Relaxed structures: YOBr on Bi2Te3

In the stack, the two sheets are strained by up to about 3% to share a cell.

The stack (Bi26Br30O30Te39Y30), relaxed in r2SCAN+rVV10:
155
Lattice="11.5093 0 0 -3.9747 18.8469 0 0 0 30.8136" pbc="T T F"
Te 11.495 0.002 7.009
Te 4.106 1.452 7.009
Te 8.227 2.902 7.009
Te 0.837 4.352 7.009
Te 4.959 5.801 7.009
Te 9.08 7.252 7.01
Te 1.691 8.702 7.009
Te 5.814 10.15 7.009
Te -1.575 11.601 7.01
Te 2.545 13.05 7.009
Te 6.668 14.499 7.009
Te -0.722 15.95 7.01
Te 3.4 17.399 7.009
Bi 6.585 0.968 8.722
Bi 10.705 2.416 8.719
Bi 3.32 3.866 8.72
Bi 7.438 5.315 8.721
Bi 0.052 6.764 8.718
Bi 4.171 8.214 8.72
Bi 8.29 9.663 8.719
Bi 0.904 11.114 8.719
Bi 5.023 12.565 8.72
Bi -2.365 14.014 8.718
Bi 1.758 15.465 8.72
Bi 5.876 16.915 8.72
Bi -1.51 18.364 8.719
Te 9.047 0.481 10.776
Te 1.657 1.934 10.779
Te 5.777 3.38 10.773
Te 9.899 4.831 10.777
Te 2.509 6.282 10.777
Te 6.632 7.73 10.775
Te -0.756 9.182 10.78
Te 3.366 10.632 10.777
Te 7.487 12.081 10.78
Te 0.1 13.533 10.78
Te 4.22 14.981 10.777
Te -3.169 16.431 10.781
Te 0.951 17.881 10.777
Bi 4.12 1.448 12.84
Bi 8.241 2.899 12.833
Bi 0.853 4.348 12.834
Bi 4.971 5.8 12.834
Bi 9.095 7.25 12.826
Bi 1.704 8.699 12.833
Bi 5.825 10.15 12.831
Bi -1.56 11.598 12.83
Bi 2.557 13.047 12.839
Bi 6.681 14.498 12.835
Bi -0.709 15.945 12.839
Bi 3.412 17.396 12.84
Bi -3.974 18.845 12.836
Te 10.709 2.418 14.543
Te 7.445 5.306 14.534
Te 0.061 6.772 14.539
Te 4.187 8.204 14.546
Te 8.311 9.664 14.529
Te 5.046 12.554 14.546
Te -2.344 14.018 14.549
Te 6.594 0.959 14.555
Te 3.326 3.863 14.554
Te 0.923 11.116 14.552
Te 1.773 15.459 14.561
Te 5.891 16.91 14.551
Te -1.5 18.365 14.559
Br 0.308 2.051 18.235
Br 4.135 2.052 18.219
Br 7.976 2.062 18.221
Br 0.271 5.812 18.24
Br 4.108 5.828 18.217
Br 7.951 5.834 18.246
Br 0.235 9.585 18.222
Br 4.076 9.605 18.228
Br 0.21 13.363 18.215
Br 4.041 13.371 18.233
Br 7.876 13.357 18.228
Br 0.186 17.132 18.22
Br 4.017 17.135 18.22
Br 7.861 17.131 18.219
Br 7.906 9.592 18.253
Y 2.229 0.17 19.882
Y 6.064 0.169 19.882
Y 9.901 0.17 19.883
Y 2.201 3.938 19.884
Y 6.036 3.938 19.884
Y 9.874 3.939 19.886
Y 2.173 7.709 19.885
Y 6.009 7.709 19.886
Y 9.846 7.709 19.887
Y -1.691 11.479 19.885
Y 2.146 11.479 19.883
Y 5.981 11.479 19.885
Y -1.718 15.249 19.882
Y 2.117 15.248 19.881
Y 5.953 15.248 19.883
O 0.31 0.169 21.012
O 4.147 0.17 21.012
O 7.983 0.17 21.011
O 2.215 2.054 21.035
O 6.051 2.055 21.033
O 9.887 2.054 21.034
O 0.283 3.938 21.014
O 4.119 3.939 21.012
O 7.955 3.939 21.013
O 2.188 5.824 21.034
O 6.022 5.824 21.034
O 9.86 5.824 21.036
O 0.255 7.708 21.013
O 4.09 7.709 21.012
O 7.927 7.709 21.016
O -1.677 9.594 21.035
O 2.158 9.594 21.033
O 5.994 9.594 21.036
O 0.227 11.478 21.012
O 4.063 11.479 21.014
O 7.9 11.479 21.014
O -1.705 13.364 21.033
O 2.13 13.363 21.034
O 5.967 13.364 21.035
O 0.199 15.247 21.012
O 4.035 15.248 21.013
O 7.872 15.247 21.011
O -1.733 17.132 21.033
O 2.103 17.133 21.033
O 5.94 17.133 21.033
Y 0.297 2.054 22.163
Y 4.133 2.054 22.163
Y 7.969 2.054 22.163
Y 0.269 5.823 22.163
Y 4.105 5.824 22.163
Y 7.941 5.824 22.163
Y 0.241 9.593 22.163
Y 4.077 9.594 22.163
Y 7.913 9.594 22.163
Y 0.213 13.363 22.163
Y 4.049 13.363 22.163
Y 7.886 13.363 22.163
Y 0.186 17.132 22.162
Y 4.021 17.132 22.162
Y 7.859 17.132 22.162
Br 2.229 0.171 23.821
Br 6.065 0.171 23.821
Br 9.902 0.171 23.821
Br 2.201 3.941 23.821
Br 6.038 3.94 23.821
Br 9.874 3.94 23.821
Br 2.174 7.71 23.821
Br 6.01 7.71 23.821
Br 9.847 7.71 23.821
Br -1.69 11.479 23.821
Br 2.146 11.479 23.821
Br 5.982 11.479 23.821
Br -1.718 15.249 23.821
Br 2.118 15.249 23.821
Br 5.955 15.249 23.821
